Relaxed surfaces of Al15Mn2C8 (P2/c)

Miller indices refer to the conventional cell with roughly a = 32.4 Å, b = 3.3 Å, c = 5.8 Å, beta = 93.6°. A slab's termination, or an adsorbate's site, needn't be the most stable one. Unless it was free, the lattice is the bulk crystal's, which may come from another functional.

A (100) slab (60 Al, 32 C and 8 Mn atoms, net moment 2 μB), relaxed in r2SCAN with the first 76 atoms held:
100
Lattice="5.8217 0 0 0 6.6977 0 0 0 46.3823" pbc="T T F"
Al 0 0 11.721
Al 2.911 0 11.721
Al 0 3.349 11.721
Al 2.911 3.349 11.721
Mn 1.456 1.653 13.104
Mn 4.367 1.695 13.104
Mn 1.456 5.002 13.104
Mn 4.367 5.044 13.104
Al 5.821 0.008 14.527
Al 2.91 3.341 14.527
Al 5.821 3.356 14.527
Al 2.91 6.69 14.527
Al 1.459 1.271 16.301
Al 4.37 2.078 16.301
Al 1.459 4.62 16.301
Al 4.37 5.427 16.301
C 1.536 0.918 18.222
C 4.447 2.431 18.222
C 1.536 4.267 18.222
C 4.447 5.78 18.222
Al 5.429 0.759 18.546
Al 2.518 2.59 18.546
Al 5.429 4.107 18.546
Al 2.518 5.939 18.546
Al 1.535 0.892 20.378
Al 4.446 2.456 20.378
Al 1.535 4.241 20.378
Al 4.446 5.805 20.378
C 5.421 0.788 20.711
C 2.51 2.561 20.711
C 5.421 4.137 20.711
C 2.51 5.91 20.711
Al 5.418 0.815 22.627
Al 2.507 2.534 22.627
Al 5.418 4.164 22.627
Al 2.507 5.882 22.627
C 1.539 0.844 23.62
C 4.45 2.505 23.62
C 1.539 4.193 23.62
C 4.45 5.854 23.62
Al 3.482 0.844 24.612
Al 0.571 2.505 24.612
Al 3.482 4.193 24.612
Al 0.571 5.854 24.612
C 3.481 0.837 26.527
C 0.57 2.511 26.527
C 3.481 4.186 26.527
C 0.57 5.86 26.527
Al 1.543 0.837 26.861
Al 4.454 2.512 26.861
Al 1.543 4.186 26.861
Al 4.454 5.861 26.861
Al 3.48 0.837 28.682
Al 0.569 2.512 28.682
Al 3.48 4.186 28.682
Al 0.569 5.861 28.682
C 1.543 0.837 29.017
C 4.454 2.511 29.017
C 1.543 4.186 29.017
C 4.454 5.86 29.017
Al 1.541 0.844 30.931
Al 4.452 2.505 30.931
Al 1.541 4.193 30.931
Al 4.452 5.854 30.931
C 3.484 0.844 31.923
C 0.573 2.505 31.923
C 3.484 4.193 31.923
C 0.573 5.854 31.923
Al 5.427 0.815 32.917
Al 2.516 2.534 32.917
Al 5.427 4.164 32.917
Al 2.516 5.882 32.917
C 5.424 0.788 34.832
C 2.514 2.561 34.832
C 5.424 4.137 34.832
C 2.514 5.91 34.832
Al 1.456 5.021 7.456
Al 4.367 5.025 7.456
Al 0.001 0.109 8.911
Al 2.911 0.108 8.911
Al 0 3.24 8.911
Al 2.912 3.24 8.911
Mn 1.456 5.021 10.302
Mn 4.366 5.026 10.302
Mn 1.456 1.671 10.366
Mn 4.366 1.678 10.366
Al 3.44 0.873 35.136
Al 0.529 2.476 35.136
Al 3.533 4.219 35.187
Al 0.622 5.828 35.187
Al 5.306 0.72 36.897
Al 2.396 2.629 36.897
Al 5.547 4.281 37.136
Al 2.636 5.765 37.136
C 3.381 0.946 37.44
C 0.47 2.403 37.44
C 3.595 4.088 37.359
C 0.684 5.959 37.359
Al 1.449 0.84 38.55
Al 4.36 2.509 38.55

A (100) slab (60 Al, 32 C and 8 Mn atoms), relaxed in r2SCAN with the first 68 atoms held:
100
Lattice="5.8217 0 0 0 6.6977 0 0 0 44.6083" pbc="T T F"
Al 5.821 0.008 12.753
Al 2.91 3.341 12.753
Al 5.821 3.356 12.753
Al 2.91 6.69 12.753
Al 1.459 1.271 14.527
Al 4.37 2.078 14.527
Al 1.459 4.62 14.527
Al 4.37 5.427 14.527
C 1.536 0.918 16.449
C 4.447 2.431 16.449
C 1.536 4.267 16.449
C 4.447 5.78 16.449
Al 5.429 0.759 16.772
Al 2.518 2.59 16.772
Al 5.429 4.107 16.772
Al 2.518 5.939 16.772
Al 1.535 0.892 18.604
Al 4.446 2.456 18.604
Al 1.535 4.241 18.604
Al 4.446 5.805 18.604
C 5.421 0.788 18.938
C 2.51 2.561 18.938
C 5.421 4.137 18.938
C 2.51 5.91 18.938
Al 5.418 0.815 20.853
Al 2.507 2.534 20.853
Al 5.418 4.164 20.853
Al 2.507 5.882 20.853
C 1.539 0.844 21.846
C 4.45 2.505 21.846
C 1.539 4.193 21.846
C 4.45 5.854 21.846
Al 3.482 0.844 22.838
Al 0.571 2.505 22.838
Al 3.482 4.193 22.838
Al 0.571 5.854 22.838
C 3.481 0.837 24.753
C 0.57 2.511 24.753
C 3.481 4.186 24.753
C 0.57 5.86 24.753
Al 1.543 0.837 25.088
Al 4.454 2.512 25.088
Al 1.543 4.186 25.088
Al 4.454 5.861 25.088
Al 3.48 0.837 26.908
Al 0.569 2.512 26.908
Al 3.48 4.186 26.908
Al 0.569 5.861 26.908
C 1.543 0.837 27.243
C 4.454 2.511 27.243
C 1.543 4.186 27.243
C 4.454 5.86 27.243
Al 1.541 0.844 29.157
Al 4.452 2.505 29.157
Al 1.541 4.193 29.157
Al 4.452 5.854 29.157
C 3.484 0.844 30.15
C 0.573 2.505 30.15
C 3.484 4.193 30.15
C 0.573 5.854 30.15
Al 5.427 0.815 31.143
Al 2.516 2.534 31.143
Al 5.427 4.164 31.143
Al 2.516 5.882 31.143
C 5.424 0.788 33.058
C 2.514 2.561 33.058
C 5.424 4.137 33.058
C 2.514 5.91 33.058
Al 0.001 0.001 7.12
Al 2.912 -0.001 7.12
Al 0.001 3.349 7.12
Al 2.912 3.348 7.12
Mn 1.457 1.672 8.447
Mn 4.368 1.677 8.447
Mn 1.457 5.021 8.447
Mn 4.368 5.025 8.447
Al 0.001 0.002 9.904
Al 2.912 3.347 9.904
Al 0.001 3.351 9.904
Al 2.912 6.695 9.904
Mn 1.456 1.653 11.343
Mn 4.367 1.696 11.343
Mn 1.456 5.002 11.343
Mn 4.367 5.044 11.343
Al 3.488 0.875 33.393
Al 0.578 2.474 33.393
Al 3.488 4.224 33.393
Al 0.578 5.823 33.393
Al 5.426 0.81 35.231
Al 2.515 2.539 35.231
Al 5.426 4.159 35.231
Al 2.515 5.888 35.231
C 3.488 0.862 35.538
C 0.578 2.487 35.538
C 3.488 4.21 35.538
C 0.578 5.836 35.538
Al 3.492 0.904 37.479
Al 0.582 2.445 37.479
Al 3.492 4.253 37.479
Al 0.582 5.793 37.479
